Relaxed point defects in BeSiAs2 (I-42d)

Each is one defect in a periodic cell, named by the atoms that it adds and removes. Nearby atoms may have rearranged, and its site needn't be the most stable one. Unless it was free, the lattice is the bulk crystal's, which may come from another functional.

One Si vacancy (As32Be16Si15), relaxed in r2SCAN:
63
Lattice="-10.6683 0 0 0 -10.6683 0 16.0025 16.0025 10.646" pbc="T T T"
Si -7.957 -8.054 0.004
Be -10.663 -5.329 0
Si -7.984 -2.674 0.016
Si -2.656 -2.672 0
Be -10.656 0 0.004
Be -5.327 -0.011 0.01
As -6.564 -6.675 1.33
As -1.243 -6.662 1.31
As -4.08 -4.003 1.336
As 1.257 -4.005 1.34
As -1.232 -1.334 1.331
As -4.081 1.334 1.322
As 1.256 1.331 1.336
As -6.556 -1.345 1.354
Be 0.029 2.697 2.631
Si -2.651 -5.331 2.66
Si 2.69 -5.337 2.667
Be -5.31 -2.677 2.682
Be 0.019 -2.646 2.666
Si -2.631 0.036 2.651
Si 2.675 -0.001 2.67
Be -5.316 2.665 2.659
As -1.301 1.487 3.939
As -1.294 -3.911 4.004
As 4.006 -3.902 4.011
As -3.959 -1.384 4.013
As 1.344 -1.413 4.003
As 4.02 1.423 3.993
As -3.987 3.915 3.995
As 1.346 3.921 3.99
Be -2.817 -2.848 5.195
Si 5.327 -0.009 5.341
Be -2.633 2.674 5.307
Be 2.673 2.667 5.31
Si 5.336 5.324 5.329
Si 0.046 5.345 5.358
Be 2.637 7.982 5.351
As -0.19 -0.119 5.451
As 1.439 1.328 6.633
As 6.782 1.328 6.635
As 3.909 3.997 6.663
As 9.259 4.001 6.655
As 6.766 6.643 6.697
As 1.37 6.718 6.716
As 3.9 9.328 6.661
Si 10.399 8.143 7.829
Si 5.342 2.665 7.994
Si 10.689 2.662 7.967
Be 8.039 5.32 8.03
Be 2.648 5.354 7.985
Si 5.32 7.997 7.985
Be 2.63 10.646 7.997
Be 7.839 10.806 8.169
As 6.682 4.078 9.327
As 12.009 4.082 9.319
As 4.002 6.573 9.324
As 9.382 6.56 9.325
As 6.679 9.372 9.336
As 11.943 9.373 9.255
As 3.999 11.897 9.305
As 9.374 11.897 9.324
Si 13.311 8.021 10.612
Be 10.711 10.632 10.641
